Relaxed surfaces of As2TlBiO8 (I-4)

Miller indices refer to the conventional cell with roughly a = 5.0 Å, c = 11.4 Å. A slab's termination, or an adsorbate's site, needn't be the most stable one. Unless it was free, the lattice is the bulk crystal's, which may come from another functional.

A (001) slab (4 As, 2 Bi, 16 O and 2 Tl atoms), relaxed in r2SCAN+rVV10 with the first 10 atoms held:
24
Lattice="5.0025 0 0 0 5.0025 0 0 0 24.932" pbc="T T F"
Bi 2.501 0 11.004
As 0 2.501 11.004
O 0.723 1.265 11.92
O 4.28 3.738 11.92
O 3.259 1.253 13.012
O 1.743 3.749 13.012
Tl 0 0 13.895
As 2.501 2.501 13.895
O 1.253 1.743 14.779
O 3.749 3.259 14.779
O 4.119 1.174 7.151
O 0.883 3.829 7.151
As 0 0 8.011
Tl 2.501 2.501 8.163
O 1.209 0.814 8.947
O 3.794 4.189 8.947
O 3.762 1.767 10.112
O 1.241 3.236 10.112
O 3.727 0.784 15.802
O 1.276 4.219 15.802
Bi 0 2.501 16.693
As 2.501 0 16.758
O 1.711 1.174 17.64
O 3.292 3.829 17.64

A (100) slab (10 As, 5 Bi, 40 O and 5 Tl atoms), relaxed in r2SCAN+rVV10:
60
Lattice="5.0025 0 0 0 11.564 0 0 0 26.9612" pbc="T T F"
O 1.492 1.421 7.288
O 3.103 3.631 7.257
O 0.055 1.216 7.474
Tl 4.626 5.479 7.792
O 0.812 10.137 7.806
As 2.218 2.756 8.319
As 0.06 11.385 8.597
Bi 2.47 8.721 8.686
O 0.901 3.612 8.945
O 3.488 10.859 9.035
O 3.118 2.027 9.578
O 1.821 6.81 9.687
O 4.338 8.008 9.686
O 0.706 0.596 9.955
O 3.559 4.817 10.122
O 1.454 9.518 10.406
Bi 4.867 3.081 10.89
As 2.472 5.84 10.91
As 0.05 8.714 11.031
Tl 2.562 0.171 11.062
O 1.149 4.998 11.612
O 3.885 9.722 11.729
O 1.792 2.136 12.206
O 3.261 6.706 12.165
O 4.23 0.982 12.292
O 0.714 7.773 12.265
O 1.264 10.739 12.725
O 3.726 3.952 12.775
As 0 0.039 13.481
As 2.501 2.998 13.481
Tl 0 5.81 13.481
Bi 2.501 8.731 13.481
O 1.277 3.952 14.187
O 3.738 10.739 14.236
O 0.773 0.982 14.669
O 4.288 7.773 14.696
O 3.211 2.136 14.755
O 1.742 6.706 14.797
O 1.118 9.722 15.233
O 3.853 4.998 15.349
Tl 2.44 0.171 15.899
As 4.953 8.714 15.93
Bi 0.135 3.081 16.071
As 2.531 5.84 16.051
O 3.549 9.518 16.556
O 1.443 4.817 16.84
O 4.297 0.596 17.006
O 3.182 6.81 17.274
O 0.665 8.008 17.276
O 1.884 2.027 17.384
O 1.514 10.859 17.926
O 4.101 3.612 18.016
Bi 2.533 8.721 18.275
As 4.942 11.385 18.364
As 2.784 2.756 18.642
Tl 0.376 5.479 19.169
O 4.19 10.137 19.155
O 4.947 1.216 19.487
O 3.511 1.421 19.673
O 1.9 3.631 19.704

A (101) slab (6 As, 3 Bi, 24 O and 3 Tl atoms), relaxed in r2SCAN+rVV10 with the first 12 atoms held:
36
Lattice="5.0025 0 0 -2.5012 6.2998 0 0 0 27.0861" pbc="T T F"
Bi 2.501 5.974 11.821
O 3.749 1.818 11.923
O 1.743 3.634 12.174
O -0.723 4.631 12.618
As 2.501 2.327 12.969
O 1.253 1.216 13.314
O 1.237 6.108 13.817
As 0 4.981 14.117
O 3.259 2.643 14.465
O 0.723 3.649 14.888
O -1.237 5.534 15.144
Tl 0 1.334 15.265
O 3.306 3.336 7.171
Bi -0.081 1.568 7.437
O 1.819 5.659 7.62
O 1.801 0.491 8.031
As 2.416 4.228 8.264
O 1.01 3.24 8.653
O 3.884 1.64 9.313
As 2.494 0.628 9.546
O 3.206 4.499 9.774
O 0.665 5.59 10.339
O 1.337 1.256 10.61
Tl -0.025 3.345 10.679
Bi 2.493 3.983 16.488
O 1.285 6.263 16.564
O 1.691 1.76 16.774
O -0.85 2.827 17.549
As 2.506 0.479 17.562
O -1.242 5.634 17.722
O 1.272 4.171 18.61
O 3.06 0.684 19.14
As -0.131 3.249 19.054
Tl 2.529 5.954 19.52
O 0.47 1.861 19.834
O -1.125 4.178 20.093

A (112) slab (8 As, 4 Bi, 32 O and 4 Tl atoms), relaxed in r2SCAN+rVV10 with the first 22 atoms held:
48
Lattice="6.7782 0 0 0 7.0746 0 0 0 26.8431" pbc="T T F"
O 2.514 1.419 11.151
O 4.58 6.728 11.158
O 2.152 5.656 11.742
As 3.086 0 11.907
As 6.475 1.769 11.907
Tl 3.086 3.537 11.907
Bi 6.475 5.306 11.907
O 0.668 3.154 12.075
O 4.971 2.132 12.611
O 0.289 0.383 12.695
O 4.571 4.943 13.265
O 3.099 0.346 13.578
O 2.734 3.191 14.175
O 0.668 4.956 14.168
O 0.306 2.119 14.759
Tl 1.24 0 14.925
Bi 4.629 1.769 14.925
As 1.24 3.537 14.925
As 4.629 5.306 14.925
O 5.6 6.691 15.092
O 3.125 5.669 15.629
O 5.221 3.92 15.712
O 1.278 5.024 7.061
O 4.265 4.616 7.998
O 6.432 2.985 8.192
O 3.992 1.831 8.61
As 1.406 5.26 8.648
As 4.915 3.279 8.823
Tl 4.653 6.61 8.9
Bi 1.442 1.868 8.952
O 2.439 6.595 9.066
O 6.725 5.792 9.481
O 1.928 3.892 9.642
O 6.491 1.373 10.272
O 4.856 3.764 10.497
O 2.804 1.52 16.365
O 1.274 3.872 16.581
O 1.033 6.559 16.968
O 5.782 1.061 17.77
Tl 6.243 3.272 17.87
As 2.826 1.885 18.046
O 5.378 5.428 17.967
Bi 2.757 5.553 18.012
As 6.539 6.678 18.16
O 3.972 3.133 18.301
O 3.282 0.429 18.781
O 1.374 2.4 18.766
O 0.746 6.184 19.412

A (001) slab (6 As, 3 Bi, 24 O and 3 Tl atoms), relaxed in r2SCAN+rVV10 with the first 16 atoms held:
36
Lattice="5.0025 0 0 0 5.0025 0 0 0 30.7139" pbc="T T F"
O 0.723 1.265 11.92
O 4.28 3.738 11.92
O 3.259 1.253 13.012
O 1.743 3.749 13.012
Tl 0 0 13.895
As 2.501 2.501 13.895
O 1.253 1.743 14.779
O 3.749 3.259 14.779
O 3.738 0.723 15.871
O 1.265 4.28 15.871
As 2.501 0 16.786
Bi 0 2.501 16.786
O 1.778 1.237 17.702
O 3.224 3.766 17.702
O 4.244 1.248 18.794
O 0.758 3.754 18.794
O 4.119 1.174 7.15
O 0.884 3.829 7.15
As 0 0 8.01
Tl 2.501 2.501 8.162
O 1.209 0.814 8.945
O 3.794 4.189 8.945
O 3.762 1.767 10.111
O 1.241 3.235 10.111
Bi 2.501 0 11
As 0 2.501 11.005
As 0 0 19.681
Tl 2.501 2.501 19.672
O 1.275 0.753 20.549
O 3.727 4.249 20.549
O 3.787 1.712 21.579
O 1.216 3.291 21.579
Bi 2.501 0 22.472
As 0 2.501 22.541
O 0.797 1.331 23.422
O 4.206 3.671 23.422
